Relaxed structures from a DFT study of a free-standing (001) film of 8 cation layers cut from polar orthorhombic (Pca21) HfO2; polar axis c, with 2 × (O replaced by 2 F) on each face per 26 Å² cell, faces named by its polarization as cut

They can include metastable forms, forms that only their symmetry keeps from distorting, and reference structures, such as a clean host or a free molecule. Many lattices were held, and may come from another functional. Learned potentials proposed many of the starting structures, and made any amorphous part.

A film (8 F, 16 Hf and 28 O atoms), relaxed in r2SCAN+rVV10:
52
Lattice="5.0147 0 0 0 5.2247 0 0 0 34.6" pbc="T T F"
F 2.761 2.384 6.986
F 2.296 4.996 6.986
F 0.181 1.949 7.527
F 4.876 4.561 7.527
Hf 3.576 0.853 8.22
Hf 1.481 3.465 8.22
O 2.251 1.868 9.34
O 2.805 4.481 9.34
O 4.707 0.799 9.933
O 0.35 3.412 9.934
Hf 1.08 1.774 11.031
Hf 3.975 4.386 11.031
O 2.502 0.502 11.936
O 2.553 3.114 11.936
O 0.046 0.379 12.433
O 5.009 2.992 12.433
Hf 3.582 1.718 13.334
Hf 1.472 4.331 13.334
O 2.107 2.609 14.388
O 2.946 5.222 14.389
O 4.616 1.763 15.099
O 0.438 4.376 15.099
Hf 3.978 0.044 16.153
Hf 1.075 2.657 16.153
O 2.495 1.37 17.04
O 2.558 3.983 17.041
O 0.05 1.269 17.56
O 5.002 3.882 17.559
Hf 3.581 2.595 18.447
Hf 1.47 5.207 18.447
O 2.944 0.876 19.501
O 2.106 3.487 19.5
O 0.439 0.03 20.212
O 4.613 2.642 20.212
Hf 3.978 0.919 21.266
Hf 1.073 3.532 21.266
O 2.499 2.258 22.167
O 2.552 4.87 22.167
O 0.043 2.136 22.664
O 5.007 4.748 22.664
Hf 1.465 0.864 23.569
Hf 3.585 3.476 23.569
O 2.853 1.839 24.667
O 2.196 4.451 24.666
O 0.294 0.769 25.26
O 4.756 3.381 25.26
Hf 3.985 1.784 26.38
Hf 1.065 4.397 26.38
F 2.365 0.689 27.073
F 2.686 3.301 27.073
F 4.799 0.253 27.614
F 0.25 2.866 27.614
